Relaxed structures from a DFT study of interstitial H near the interface of pseudomorphic Al0.25Ga0.75N on GaN(0001)

They can include metastable forms and reference structures, such as a clean host or a free molecule. Learned potentials proposed many of the starting structures, and made any amorphous part.

A periodic cell (Al20Ga140HN160, net moment 1 μB), relaxed in r2SCAN:
321
Lattice="12.7344 0 0 0 11.0283 0 0 0 25.7721" pbc="T T T"
N 3.183 1.84 0.667
N 6.372 1.829 0.735
N 9.548 1.834 0.661
N 12.731 1.839 0.706
N 1.583 4.594 0.705
N 4.766 4.606 0.735
N 7.937 4.584 0.695
N 11.132 4.59 0.702
N 9.54 7.346 0.702
N 12.726 7.35 0.659
N 3.176 7.357 0.708
N 6.359 7.353 0.662
N 1.588 10.11 0.706
N 4.769 10.109 0.706
N 7.959 10.105 0.708
N 11.136 10.105 0.705
Ga 1.591 0.921 1.342
Ga 11.139 0.917 1.34
Ga 9.549 3.66 1.344
Ga 1.578 6.437 1.34
Ga 7.943 6.441 1.344
Ga 11.142 6.433 1.338
Ga 6.363 9.187 1.343
Ga 12.73 9.182 1.338
Ga 4.756 0.914 1.355
Ga 7.979 0.909 1.364
Ga 3.165 3.667 1.354
Ga 6.354 3.671 1.362
Ga 12.726 3.674 1.351
Ga 4.772 6.458 1.363
Ga 3.175 9.194 1.354
Ga 9.55 9.184 1.353
N 1.59 0.92 3.292
N 4.769 0.919 3.299
N 7.96 0.917 3.303
N 11.137 0.919 3.291
N 3.178 3.674 3.298
N 6.361 3.675 3.3
N 9.543 3.673 3.289
N 12.728 3.676 3.297
N 1.585 6.434 3.291
N 4.772 6.438 3.303
N 7.951 6.43 3.289
N 11.139 6.432 3.288
N 3.18 9.191 3.3
N 6.364 9.188 3.293
N 9.547 9.187 3.298
N 12.731 9.187 3.289
Ga 3.178 1.837 3.945
Ga 6.364 1.834 3.941
Ga 9.551 1.837 3.944
Ga 12.73 1.837 3.935
Ga 1.585 4.597 3.938
Ga 4.768 4.596 3.941
Ga 7.955 4.594 3.939
Ga 11.137 4.595 3.934
Ga 9.548 7.348 3.935
Ga 3.175 7.354 3.941
Ga 6.364 7.354 3.945
Ga 12.729 7.352 3.937
Ga 1.586 10.11 3.936
Ga 4.772 10.107 3.94
Ga 7.956 10.104 3.941
Ga 11.14 10.108 3.934
N 3.18 1.838 5.892
N 6.364 1.838 5.889
N 9.548 1.838 5.891
N 12.731 1.838 5.886
N 1.587 4.596 5.888
N 4.771 4.595 5.889
N 7.955 4.595 5.888
N 11.138 4.595 5.885
N 3.179 7.352 5.89
N 6.364 7.352 5.892
N 9.546 7.351 5.886
N 12.73 7.352 5.887
N 1.588 10.11 5.887
N 4.772 10.109 5.89
N 7.955 10.108 5.89
N 11.139 10.109 5.886
Ga 1.587 0.918 6.528
Ga 4.772 0.918 6.53
Ga 7.956 0.918 6.529
Ga 11.14 0.918 6.528
Ga 3.179 3.677 6.529
Ga 6.363 3.676 6.53
Ga 9.547 3.677 6.529
Ga 12.73 3.676 6.527
Ga 1.587 6.433 6.528
Ga 4.771 6.433 6.529
Ga 7.956 6.433 6.529
Ga 11.139 6.432 6.526
Ga 3.179 9.191 6.529
Ga 6.364 9.191 6.531
Ga 9.548 9.189 6.528
Ga 12.731 9.19 6.526
N 1.589 0.919 8.48
N 4.773 0.919 8.481
N 7.957 0.919 8.48
N 11.141 0.919 8.48
N 3.181 3.677 8.48
N 6.365 3.676 8.483
N 9.548 3.677 8.48
N 12.732 3.676 8.482
N 1.589 6.433 8.48
N 4.773 6.433 8.481
N 7.957 6.433 8.48
N 11.14 6.433 8.479
N 3.181 9.191 8.483
N 6.365 9.191 8.482
N 9.549 9.19 8.482
N 12.732 9.191 8.479
Ga 3.181 1.838 9.115
Ga 6.365 1.837 9.118
Ga 9.549 1.838 9.115
Ga 12.732 1.837 9.117
Ga 1.59 4.596 9.117
Ga 4.772 4.596 9.118
Ga 7.958 4.596 9.118
Ga 11.139 4.596 9.117
Ga 3.181 7.351 9.117
Ga 6.365 7.352 9.116
Ga 9.549 7.351 9.117
Ga 12.732 7.353 9.114
Ga 1.588 10.11 9.117
Ga 4.774 10.11 9.118
Ga 7.956 10.11 9.118
Ga 11.142 10.11 9.117
N 3.182 1.839 11.068
N 6.366 1.837 11.074
N 9.55 1.839 11.068
N 12.733 1.836 11.072
N 1.593 4.597 11.073
N 4.771 4.597 11.073
N 7.96 4.597 11.074
N 11.139 4.598 11.072
N 3.182 7.351 11.073
N 6.366 7.353 11.068
N 9.549 7.35 11.073
N 12.733 7.353 11.067
N 1.588 10.112 11.072
N 4.776 10.112 11.073
N 7.955 10.112 11.073
N 11.144 10.112 11.072
Ga 1.592 0.921 11.708
Ga 4.772 0.921 11.709
Ga 7.959 0.921 11.709
Ga 11.14 0.921 11.708
Ga 3.182 3.675 11.709
Ga 6.366 3.677 11.698
Ga 9.55 3.675 11.709
Ga 12.733 3.677 11.697
Ga 1.588 6.435 11.708
Ga 4.775 6.435 11.709
Ga 7.956 6.435 11.709
Ga 11.143 6.435 11.708
Ga 3.182 9.191 11.697
Ga 6.366 9.19 11.708
Ga 9.55 9.191 11.697
Ga 12.733 9.189 11.708
N 0 3.677 13.645
N 6.367 3.678 13.647
N 3.183 9.192 13.646
N 9.551 9.192 13.645
N 1.623 0.939 13.669
N 4.744 0.939 13.67
N 7.99 0.939 13.67
N 11.112 0.938 13.669
N 3.183 3.642 13.67
N 9.551 3.642 13.67
N 1.56 6.453 13.669
N 4.806 6.453 13.67
N 7.928 6.453 13.67
N 11.174 6.453 13.669
N 0 9.156 13.669
N 6.367 9.156 13.669
Ga 0 1.84 14.281
Al 3.183 1.84 14.268
Ga 6.367 1.84 14.281
Al 9.552 1.839 14.267
Ga 1.591 4.597 14.28
Ga 4.775 4.597 14.281
Ga 7.959 4.596 14.281
Ga 11.144 4.597 14.28
Al 0 7.354 14.269
Ga 3.182 7.355 14.28
Al 6.367 7.354 14.267
Ga 9.552 7.354 14.28
Ga 1.591 10.111 14.281
Ga 4.774 10.11 14.28
Ga 7.959 10.11 14.28
Ga 11.143 10.111 14.281
N 3.184 1.84 16.164
N 9.553 1.839 16.163
N 0.001 1.876 16.24
N 6.368 1.876 16.242
N 1.561 4.58 16.239
N 4.807 4.58 16.242
N 7.929 4.58 16.242
N 11.176 4.58 16.239
N 0.001 7.355 16.164
N 3.183 7.391 16.239
N 6.367 7.356 16.163
N 9.553 7.391 16.239
N 1.623 10.094 16.24
N 4.744 10.093 16.239
N 7.991 10.092 16.238
N 11.113 10.093 16.239
Ga 1.598 0.925 16.839
Ga 4.768 0.924 16.835
Ga 7.968 0.923 16.834
Ga 11.139 0.924 16.838
Al 0.001 3.678 16.834
Ga 3.182 3.671 16.835
Al 6.368 3.678 16.833
Ga 9.555 3.67 16.833
Ga 1.586 6.439 16.838
Ga 4.781 6.442 16.834
Ga 7.954 6.442 16.833
Ga 11.15 6.439 16.837
Ga 0.001 9.185 16.839
Al 3.183 9.193 16.834
Ga 6.367 9.187 16.836
Al 9.553 9.193 16.834
N 0.002 3.678 18.729
N 6.37 3.68 18.733
N 3.183 9.194 18.729
N 9.553 9.193 18.728
N 1.628 0.942 18.8
N 4.742 0.939 18.797
N 7.997 0.938 18.794
N 11.113 0.94 18.798
N 3.182 3.64 18.797
N 9.557 3.638 18.794
N 1.559 6.455 18.799
N 4.808 6.46 18.795
N 7.928 6.46 18.794
N 11.177 6.454 18.798
N 0.002 9.154 18.799
N 6.368 9.156 18.797
Ga 0.003 1.846 19.398
Al 3.185 1.841 19.398
Ga 6.371 1.837 19.38
Al 9.556 1.838 19.393
Ga 1.585 4.596 19.397
Ga 4.774 4.601 19.38
Ga 7.967 4.601 19.372
Ga 11.153 4.595 19.395
Al 0.001 7.356 19.398
Ga 3.181 7.364 19.396
Al 6.367 7.357 19.393
Ga 9.555 7.363 19.394
Ga 1.597 10.11 19.399
Ga 4.77 10.107 19.396
Ga 7.967 10.106 19.395
Ga 11.14 10.108 19.398
N 3.19 1.844 21.294
N 9.555 1.838 21.287
N 6.376 1.877 21.347
N 4.811 4.586 21.347
N 7.949 4.59 21.344
N -0.001 7.355 21.289
N 6.367 7.356 21.287
N 0.004 1.878 21.359
N 1.56 4.58 21.361
N 11.179 4.577 21.358
N 3.182 7.396 21.359
N 9.552 7.393 21.358
N 1.625 10.095 21.359
N 4.744 10.093 21.36
N 7.994 10.091 21.358
N 11.111 10.092 21.359
Al 6.396 3.695 21.84
Ga 9.562 3.666 21.946
Ga 7.954 6.449 21.946
Ga 1.601 0.926 21.963
Ga 4.774 0.92 21.953
Ga 7.973 0.92 21.951
Ga 11.142 0.922 21.96
Al 0.002 3.676 21.96
Ga 3.18 3.678 21.953
Ga 1.583 6.442 21.962
Ga 4.779 6.447 21.952
Ga 11.151 6.439 21.959
Ga 0.001 9.185 21.962
Al 3.181 9.196 21.96
Ga 6.369 9.187 21.96
Al 9.555 9.191 21.959
H 5.372 3.101 23.539
N 6.239 3.606 23.791
N 1.633 0.947 23.921
N 4.756 0.949 23.926
N 8.019 0.916 23.916
N 11.112 0.938 23.919
N 3.194 3.648 23.926
N 9.526 3.625 23.911
N 12.726 3.673 23.854
N 7.902 6.437 23.912
N 11.171 6.447 23.918
N 1.551 6.455 23.92
N 4.798 6.489 23.916
N -0.001 9.15 23.92
N 3.177 9.203 23.854
N 6.368 9.153 23.92
N 9.554 9.178 23.853
Ga 0.002 1.84 24.529
Al 3.181 1.84 24.549
Al 9.562 1.825 24.541
Ga 1.57 4.596 24.528
Ga 11.149 4.592 24.527
Ga 3.159 7.383 24.531
Al 6.359 7.365 24.541
Ga 9.555 7.354 24.527
Al 12.728 7.354 24.535
Ga 1.588 10.115 24.529
Ga 4.764 10.1 24.529
Ga 7.976 10.08 24.532
Ga 11.141 10.104 24.528
Ga 6.422 1.709 24.602
Ga 8.023 4.632 24.555
Ga 4.686 4.709 24.601

A periodic cell (Al20Ga140HN160, net moment 1 μB), relaxed in r2SCAN:
321
Lattice="12.7344 0 0 0 11.0283 0 0 0 25.7721" pbc="T T T"
N 3.179 1.838 0.661
N 6.364 1.842 0.714
N 9.553 1.825 0.685
N 12.73 1.836 0.708
N 1.576 4.591 0.702
N 4.768 4.594 0.705
N 7.944 4.606 0.739
N 11.119 4.583 0.689
N 12.722 7.344 0.656
N 3.174 7.353 0.705
N 6.359 7.355 0.662
N 9.541 7.355 0.71
N 1.586 10.105 0.706
N 4.766 10.11 0.707
N 7.955 10.108 0.708
N 11.137 10.104 0.709
Ga 1.596 0.918 1.341
Ga 4.762 0.921 1.343
Ga 3.173 3.668 1.339
Ga 9.535 3.661 1.349
Ga 1.579 6.434 1.338
Ga 4.77 6.438 1.341
Ga 11.136 6.44 1.344
Ga 6.357 9.188 1.343
Ga 12.732 9.179 1.341
Ga 7.951 0.914 1.354
Ga 11.147 0.909 1.36
Ga 6.345 3.672 1.368
Ga 12.729 3.667 1.354
Ga 7.943 6.458 1.365
Ga 3.177 9.189 1.351
Ga 9.545 9.194 1.357
N 1.589 0.919 3.291
N 4.768 0.921 3.293
N 7.955 0.919 3.299
N 11.138 0.917 3.302
N 3.176 3.674 3.29
N 6.359 3.676 3.307
N 9.543 3.673 3.292
N 12.724 3.676 3.295
N 1.583 6.433 3.288
N 4.771 6.434 3.291
N 7.95 6.438 3.305
N 11.137 6.43 3.289
N 3.178 9.19 3.298
N 6.361 9.189 3.293
N 9.546 9.19 3.302
N 12.729 9.185 3.291
Ga 3.178 1.838 3.939
Ga 6.36 1.836 3.942
Ga 9.546 1.835 3.944
Ga 12.732 1.836 3.939
Ga 1.585 4.596 3.934
Ga 4.764 4.597 3.938
Ga 7.952 4.596 3.941
Ga 11.135 4.594 3.939
Ga 12.729 7.35 3.938
Ga 3.176 7.351 3.934
Ga 6.356 7.355 3.945
Ga 9.547 7.353 3.942
Ga 1.586 10.108 3.935
Ga 4.769 10.11 3.936
Ga 7.952 10.107 3.941
Ga 11.14 10.105 3.941
N 3.178 1.839 5.889
N 6.362 1.838 5.891
N 9.546 1.839 5.891
N 12.73 1.839 5.888
N 1.586 4.595 5.885
N 4.769 4.596 5.888
N 7.954 4.596 5.889
N 11.136 4.595 5.888
N 3.178 7.352 5.886
N 6.361 7.353 5.893
N 9.546 7.352 5.89
N 12.728 7.351 5.888
N 1.586 10.11 5.886
N 4.77 10.11 5.887
N 7.954 10.109 5.89
N 11.138 10.109 5.89
Ga 1.587 0.919 6.528
Ga 4.77 0.919 6.529
Ga 7.953 0.919 6.53
Ga 11.139 0.919 6.529
Ga 3.177 3.677 6.527
Ga 6.361 3.677 6.529
Ga 9.545 3.677 6.53
Ga 12.729 3.677 6.529
Ga 1.587 6.433 6.526
Ga 4.768 6.434 6.529
Ga 7.954 6.434 6.529
Ga 11.138 6.433 6.53
Ga 3.178 9.19 6.527
Ga 6.361 9.192 6.53
Ga 9.546 9.191 6.531
Ga 12.73 9.19 6.528
N 1.588 0.92 8.48
N 4.772 0.92 8.48
N 7.955 0.92 8.481
N 11.139 0.92 8.481
N 3.179 3.677 8.48
N 6.363 3.677 8.483
N 9.547 3.677 8.481
N 12.73 3.677 8.482
N 1.588 6.434 8.479
N 4.771 6.434 8.481
N 7.955 6.434 8.481
N 11.139 6.434 8.481
N 3.18 9.191 8.481
N 6.363 9.192 8.481
N 9.547 9.191 8.484
N 12.731 9.191 8.48
Ga 3.18 1.839 9.115
Ga 6.363 1.838 9.118
Ga 9.547 1.839 9.116
Ga 12.731 1.838 9.118
Ga 1.589 4.597 9.117
Ga 4.77 4.597 9.118
Ga 7.956 4.597 9.118
Ga 11.138 4.597 9.119
Ga 3.18 7.352 9.117
Ga 6.363 7.353 9.116
Ga 9.547 7.352 9.118
Ga 12.731 7.353 9.115
Ga 1.587 10.111 9.117
Ga 4.772 10.111 9.118
Ga 7.954 10.111 9.119
Ga 11.141 10.111 9.118
N 3.181 1.84 11.068
N 6.364 1.837 11.074
N 9.548 1.84 11.069
N 12.732 1.837 11.073
N 1.591 4.598 11.073
N 4.77 4.598 11.073
N 7.959 4.598 11.074
N 11.137 4.598 11.074
N 3.181 7.352 11.072
N 6.364 7.354 11.068
N 9.548 7.351 11.074
N 12.732 7.354 11.068
N 1.587 10.113 11.072
N 4.775 10.113 11.073
N 7.954 10.113 11.074
N 11.142 10.113 11.073
Ga 1.591 0.922 11.708
Ga 4.771 0.922 11.709
Ga 7.958 0.922 11.709
Ga 11.139 0.922 11.709
Ga 3.181 3.676 11.709
Ga 6.364 3.678 11.698
Ga 9.548 3.676 11.71
Ga 12.732 3.678 11.698
Ga 1.588 6.436 11.708
Ga 4.774 6.436 11.709
Ga 7.954 6.436 11.709
Ga 11.142 6.436 11.709
Ga 3.181 9.192 11.698
Ga 6.364 9.191 11.709
Ga 9.548 9.192 11.697
Ga 12.732 9.191 11.708
N -0.001 3.679 13.647
N 6.366 3.679 13.647
N 3.183 9.193 13.646
N 9.549 9.193 13.646
N 1.623 0.94 13.669
N 4.743 0.94 13.67
N 7.989 0.94 13.671
N 11.11 0.94 13.671
N 3.183 3.643 13.67
N 9.55 3.643 13.672
N 1.56 6.454 13.669
N 4.805 6.454 13.67
N 7.926 6.454 13.671
N 11.173 6.454 13.671
N -0.001 9.157 13.669
N 6.365 9.157 13.67
Ga 0 1.841 14.279
Al 3.183 1.841 14.269
Ga 6.366 1.841 14.281
Al 9.55 1.841 14.27
Ga 1.592 4.598 14.28
Ga 4.774 4.598 14.281
Ga 7.957 4.598 14.282
Ga 11.142 4.598 14.281
Al 0 7.355 14.268
Ga 3.183 7.356 14.281
Al 6.365 7.355 14.269
Ga 9.549 7.356 14.28
Ga 1.591 10.112 14.281
Ga 4.774 10.112 14.282
Ga 7.958 10.112 14.281
Ga 11.142 10.111 14.28
N 3.184 1.842 16.165
N 9.551 1.841 16.167
N 0.002 1.876 16.238
N 6.367 1.877 16.24
N 1.562 4.581 16.239
N 4.806 4.581 16.24
N 7.928 4.581 16.243
N 11.174 4.581 16.243
N 0.002 7.356 16.163
N 3.184 7.392 16.24
N 6.366 7.356 16.164
N 9.55 7.393 16.239
N 1.623 10.095 16.24
N 4.744 10.095 16.241
N 7.989 10.095 16.24
N 11.112 10.094 16.239
Ga 1.599 0.925 16.838
Ga 4.769 0.926 16.84
Ga 7.963 0.925 16.836
Ga 11.139 0.924 16.834
Al 0.004 3.678 16.829
Ga 3.184 3.672 16.838
Al 6.365 3.679 16.833
Ga 9.551 3.672 16.836
Ga 1.587 6.44 16.838
Ga 4.78 6.441 16.839
Ga 7.952 6.443 16.835
Ga 11.149 6.444 16.832
Ga 0.001 9.187 16.837
Al 3.184 9.194 16.835
Ga 6.366 9.187 16.839
Al 9.55 9.195 16.833
N 0.007 3.677 18.724
N 6.365 3.679 18.729
N 3.184 9.194 18.729
N 9.551 9.195 18.728
N 1.628 0.942 18.798
N 4.745 0.943 18.8
N 7.991 0.941 18.798
N 11.114 0.939 18.794
N 3.186 3.641 18.799
N 9.554 3.643 18.805
N 1.56 6.456 18.799
N 4.808 6.457 18.799
N 7.925 6.461 18.796
N 11.178 6.463 18.794
N 0.002 9.157 18.798
N 6.366 9.157 18.799
Ga 0.004 1.845 19.394
Al 3.186 1.841 19.398
Ga 6.368 1.848 19.4
Al 9.554 1.831 19.382
Ga 1.591 4.596 19.396
Ga 4.78 4.598 19.398
Ga 7.946 4.602 19.381
Ga 11.164 4.604 19.367
Al 0.004 7.359 19.394
Ga 3.184 7.364 19.399
Al 6.364 7.359 19.397
Ga 9.55 7.365 19.393
Ga 1.599 10.11 19.398
Ga 4.769 10.111 19.399
Ga 7.963 10.108 19.396
Ga 11.139 10.108 19.396
N 3.186 1.841 21.289
N 9.559 1.837 21.279
N 11.201 4.595 21.342
N 0.002 7.358 21.287
N 6.366 7.358 21.29
N 0.002 1.878 21.358
N 6.373 1.884 21.366
N 1.562 4.579 21.36
N 4.81 4.582 21.361
N 7.931 4.584 21.354
N 3.183 7.395 21.36
N 9.55 7.395 21.358
N 1.625 10.094 21.359
N 4.742 10.096 21.36
N 7.993 10.094 21.36
N 11.11 10.092 21.359
Ga 9.588 3.691 21.817
Ga 11.151 6.455 21.946
Ga 1.603 0.924 21.961
Ga 4.77 0.927 21.964
Ga 7.967 0.919 21.956
Ga 11.144 0.919 21.958
Al 0.01 3.674 21.95
Ga 3.185 3.67 21.959
Al 6.363 3.686 21.957
Ga 1.587 6.44 21.96
Ga 4.779 6.444 21.963
Ga 7.95 6.449 21.954
Ga 0.004 9.188 21.959
Al 3.183 9.194 21.964
Ga 6.363 9.19 21.961
Al 9.551 9.196 21.962
H 8.545 3.114 23.552
N 12.708 3.667 23.849
N 1.628 0.939 23.919
N 4.742 0.948 23.922
N 8.002 0.944 23.926
N 11.127 0.918 23.921
N 3.174 3.634 23.918
N 9.427 3.552 23.871
N 6.377 3.688 23.863
N 1.548 6.449 23.918
N 11.159 6.449 23.911
N 4.805 6.456 23.922
N 7.912 6.49 23.918
N 0.001 9.142 23.917
N 3.181 9.192 23.857
N 6.358 9.163 23.919
N 9.549 9.195 23.857
Ga 0.009 1.829 24.535
Al 3.181 1.838 24.538
Ga 6.359 1.841 24.542
Ga 1.589 4.594 24.527
Ga 4.759 4.598 24.529
Ga 11.215 4.641 24.55
Al 0.002 7.355 24.535
Ga 3.176 7.36 24.528
Al 6.344 7.379 24.539
Ga 9.542 7.375 24.537
Ga 1.596 10.105 24.529
Ga 4.762 10.115 24.53
Ga 7.954 10.101 24.531
Ga 11.148 10.086 24.533
Al 9.589 1.729 24.596
Ga 7.856 4.71 24.609

A periodic cell (Al20Ga140HN160, charge +1), relaxed in HSE06:
321
Lattice="12.7344 0 0 0 11.0283 0 0 0 25.7721" pbc="T T T"
N 0.002 1.841 0.714
N 3.186 1.838 0.668
N 6.36 1.846 0.749
N 9.565 1.848 0.718
N 1.591 4.595 0.712
N 4.779 4.595 0.712
N 7.958 4.594 0.718
N 11.145 4.597 0.714
N 0 7.355 0.667
N 3.184 7.356 0.711
N 6.367 7.354 0.668
N 9.551 7.356 0.713
N 1.594 10.11 0.712
N 4.776 10.11 0.716
N 7.961 10.101 0.749
N 11.139 10.111 0.717
Ga 1.598 0.923 1.343
Ga 3.184 3.672 1.342
Ga 1.587 6.437 1.341
Ga 4.779 6.437 1.342
Ga 7.954 6.439 1.345
Ga 11.15 6.439 1.343
Ga 0.002 9.185 1.343
Ga 4.763 0.92 1.36
Ga 7.965 0.924 1.365
Ga 11.151 0.919 1.365
Ga 0.002 3.678 1.356
Ga 6.365 3.687 1.373
Ga 9.554 3.685 1.366
Ga 3.182 9.191 1.355
Ga 6.36 9.18 1.36
Ga 9.558 9.186 1.373
N 1.594 0.922 3.297
N 4.771 0.92 3.307
N 7.961 0.921 3.311
N 11.145 0.919 3.311
N 0 3.677 3.305
N 3.184 3.675 3.296
N 6.367 3.68 3.316
N 9.551 3.68 3.311
N 1.59 6.435 3.294
N 4.777 6.435 3.296
N 7.957 6.437 3.298
N 11.145 6.436 3.297
N 0 9.19 3.296
N 3.183 9.191 3.304
N 6.364 9.188 3.308
N 9.553 9.19 3.316
Ga 0.004 1.84 3.943
Ga 3.182 1.84 3.944
Ga 6.365 1.839 3.945
Ga 9.553 1.841 3.948
Ga 1.593 4.597 3.936
Ga 4.772 4.598 3.941
Ga 7.959 4.601 3.947
Ga 11.145 4.599 3.943
Ga 9.552 7.35 3.943
Ga 0.001 7.354 3.939
Ga 3.183 7.352 3.936
Ga 6.366 7.351 3.945
Ga 1.591 10.111 3.937
Ga 4.773 10.109 3.945
Ga 7.958 10.109 3.945
Ga 11.147 10.109 3.946
N 0.001 1.839 5.895
N 3.183 1.839 5.895
N 6.366 1.839 5.897
N 9.551 1.839 5.899
N 1.592 4.596 5.89
N 4.774 4.597 5.894
N 7.959 4.597 5.898
N 11.143 4.597 5.895
N 0 7.353 5.892
N 3.183 7.353 5.89
N 6.367 7.352 5.896
N 9.55 7.352 5.895
N 1.591 10.111 5.891
N 4.775 10.11 5.896
N 7.958 10.11 5.897
N 11.143 10.11 5.897
Ga 1.591 0.919 6.53
Ga 4.774 0.92 6.531
Ga 7.958 0.92 6.532
Ga 11.143 0.92 6.531
Ga 0.001 3.678 6.53
Ga 3.182 3.678 6.529
Ga 6.366 3.678 6.531
Ga 9.551 3.678 6.532
Ga 1.592 6.434 6.526
Ga 4.774 6.434 6.53
Ga 7.959 6.434 6.533
Ga 11.143 6.434 6.53
Ga 0.001 9.191 6.53
Ga 3.182 9.191 6.529
Ga 6.366 9.191 6.531
Ga 9.55 9.191 6.532
N 1.591 0.919 8.484
N 4.775 0.919 8.486
N 7.958 0.919 8.486
N 11.142 0.919 8.486
N -0.001 3.677 8.486
N 3.183 3.677 8.483
N 6.366 3.676 8.488
N 9.55 3.677 8.486
N 1.591 6.434 8.48
N 4.774 6.434 8.484
N 7.958 6.434 8.487
N 11.141 6.434 8.484
N -0.001 9.191 8.484
N 3.183 9.191 8.485
N 6.366 9.191 8.486
N 9.55 9.191 8.488
Ga -0.001 1.837 9.118
Ga 3.183 1.839 9.115
Ga 6.366 1.837 9.12
Ga 9.55 1.838 9.117
Ga 1.592 4.597 9.116
Ga 4.773 4.596 9.118
Ga 7.959 4.596 9.12
Ga 11.141 4.596 9.118
Ga 0 7.353 9.114
Ga 3.182 7.351 9.116
Ga 6.365 7.353 9.116
Ga 9.55 7.352 9.119
Ga 1.59 10.11 9.117
Ga 4.775 10.111 9.119
Ga 7.957 10.111 9.12
Ga 11.143 10.111 9.119
N 3.183 1.838 11.07
N 6.367 1.835 11.079
N 9.549 1.838 11.074
N 12.732 1.836 11.075
N 1.593 4.598 11.073
N 4.772 4.596 11.076
N 7.96 4.595 11.078
N 11.138 4.596 11.076
N 3.181 7.35 11.073
N -0.001 7.352 11.068
N 6.365 7.354 11.071
N 9.55 7.351 11.076
N 1.588 10.111 11.073
N 4.777 10.111 11.078
N 7.955 10.112 11.079
N 11.143 10.111 11.078
Ga 1.592 0.92 11.705
Ga 4.772 0.921 11.709
Ga 7.96 0.921 11.712
Ga 11.139 0.921 11.71
Ga -0.001 3.677 11.694
Ga 3.181 3.675 11.706
Ga 6.365 3.676 11.698
Ga 9.55 3.673 11.71
Ga 1.588 6.434 11.707
Ga 4.774 6.435 11.705
Ga 7.955 6.435 11.705
Ga 11.144 6.435 11.706
Ga 0 9.187 11.706
Ga 3.18 9.19 11.694
Ga 6.366 9.189 11.709
Ga 9.549 9.191 11.699
N 0 3.677 13.644
N 3.179 9.189 13.644
N 1.62 0.935 13.667
N 4.744 0.938 13.676
N 7.987 0.937 13.682
N 11.109 0.938 13.676
N 3.179 3.642 13.668
N 9.55 3.639 13.676
N 6.364 3.674 13.652
N 1.56 6.45 13.67
N 4.802 6.451 13.668
N 7.927 6.451 13.666
N 11.172 6.451 13.668
N -0.001 9.154 13.668
N 6.367 9.156 13.676
N 9.547 9.191 13.653
Ga 0.001 1.842 14.276
Al 3.178 1.841 14.262
Ga 6.365 1.839 14.286
Al 9.549 1.838 14.275
Ga 1.588 4.596 14.281
Ga 4.77 4.596 14.275
Ga 7.956 4.597 14.274
Ga 11.147 4.596 14.276
Al 6.364 7.348 14.262
Ga 9.55 7.35 14.275
Al -0.001 7.352 14.267
Ga 3.18 7.354 14.28
Ga 1.591 10.108 14.279
Ga 4.767 10.106 14.273
Ga 7.958 10.109 14.286
Ga 11.143 10.107 14.274
N 3.175 1.841 16.159
N 9.544 1.836 16.187
N 0.002 1.876 16.235
N 1.559 4.578 16.241
N 4.797 4.58 16.234
N 7.927 4.583 16.233
N 11.176 4.58 16.235
N 6.363 7.345 16.16
N 0 7.352 16.165
N 3.179 7.387 16.24
N 9.55 7.381 16.235
N 1.619 10.093 16.24
N 4.735 10.088 16.232
N 11.116 10.089 16.233
N 6.366 1.871 16.263
N 7.986 10.094 16.264
Ga 1.595 0.922 16.837
Ga 4.747 0.915 16.816
Ga 7.963 0.923 16.845
Ga 11.15 0.916 16.821
Al 0 3.677 16.835
Ga 3.178 3.669 16.838
Al 6.362 3.693 16.816
Ga 9.552 3.686 16.82
Ga 1.582 6.436 16.84
Ga 4.774 6.436 16.836
Ga 7.95 6.44 16.836
Ga 11.152 6.437 16.836
Ga 0.002 9.179 16.838
Al 3.175 9.187 16.834
Ga 6.348 9.171 16.816
Al 9.563 9.18 16.816
N -0.001 3.675 18.732
N 6.359 3.708 18.709
N 3.177 9.189 18.73
N 9.573 9.169 18.709
N 1.619 0.935 18.798
N 4.711 0.927 18.777
N 11.131 0.929 18.778
N 3.18 3.637 18.8
N 9.555 3.665 18.779
N 1.557 6.451 18.801
N 4.797 6.452 18.798
N 7.925 6.455 18.799
N 11.18 6.452 18.798
N 6.34 9.132 18.777
N 0 9.152 18.8
N 7.986 0.936 18.897
Ga 6.274 1.897 19.312
Al 9.624 1.882 19.329
Ga 7.963 10 19.312
Ga 0.009 1.847 19.404
Al 3.164 1.839 19.402
Ga 1.583 4.593 19.405
Ga 4.765 4.604 19.404
Ga 7.953 4.598 19.399
Ga 11.159 4.601 19.404
Al 6.356 7.337 19.401
Ga 9.559 7.343 19.404
Al 0.002 7.353 19.404
Ga 3.176 7.361 19.404
Ga 1.595 10.105 19.404
Ga 4.756 10.1 19.398
Ga 11.144 10.103 19.4
Ga 7.948 0.914 21.224
N 9.583 1.859 21.239
N 3.183 1.837 21.294
N 6.333 1.892 21.305
N 6.366 7.352 21.293
N 12.732 7.353 21.295
N 7.987 10.055 21.305
N 12.729 1.874 21.365
N 1.557 4.576 21.364
N 4.808 4.575 21.363
N 7.926 4.572 21.36
N 11.17 4.575 21.365
N 3.182 7.39 21.364
N 9.549 7.39 21.363
N 1.622 10.091 21.364
N 4.744 10.092 21.358
N 11.104 10.094 21.36
Ga 1.596 0.922 21.971
Ga 4.758 0.917 21.971
Ga 11.138 0.918 21.975
Al -0.001 3.677 21.973
Ga 3.18 3.668 21.971
Al 6.367 3.683 21.969
Ga 9.547 3.675 21.975
Ga 1.582 6.438 21.971
Ga 4.778 6.438 21.971
Ga 7.95 6.438 21.97
Ga 11.151 6.438 21.971
Ga 0 9.181 21.971
Al 3.179 9.189 21.971
Ga 6.356 9.177 21.97
Al 9.555 9.189 21.969
H 8.039 0.966 23.163
N 1.626 0.939 23.925
N 4.745 0.942 23.924
N 11.103 0.944 23.93
N 3.184 3.637 23.926
N 9.552 3.631 23.93
N -0.001 3.677 23.865
N 6.368 3.67 23.862
N 7.924 6.449 23.926
N 1.557 6.455 23.926
N 4.809 6.454 23.925
N 11.176 6.456 23.926
N 3.186 9.194 23.863
N 6.371 9.153 23.924
N 9.544 9.195 23.862
N 12.73 9.155 23.926
N 7.999 0.943 24.168
Ga 0.007 1.846 24.537
Al 3.178 1.84 24.544
Ga 1.587 4.596 24.534
Ga 4.775 4.598 24.534
Ga 7.954 4.592 24.542
Ga 11.153 4.599 24.537
Al 6.365 7.347 24.544
Al 0.001 7.355 24.543
Ga 3.182 7.359 24.534
Ga 9.553 7.353 24.535
Ga 1.596 10.107 24.535
Ga 4.769 10.107 24.541
Ga 11.137 10.108 24.541
Ga 6.317 1.873 24.592
Al 9.607 1.872 24.62
Ga 7.963 10.05 24.592
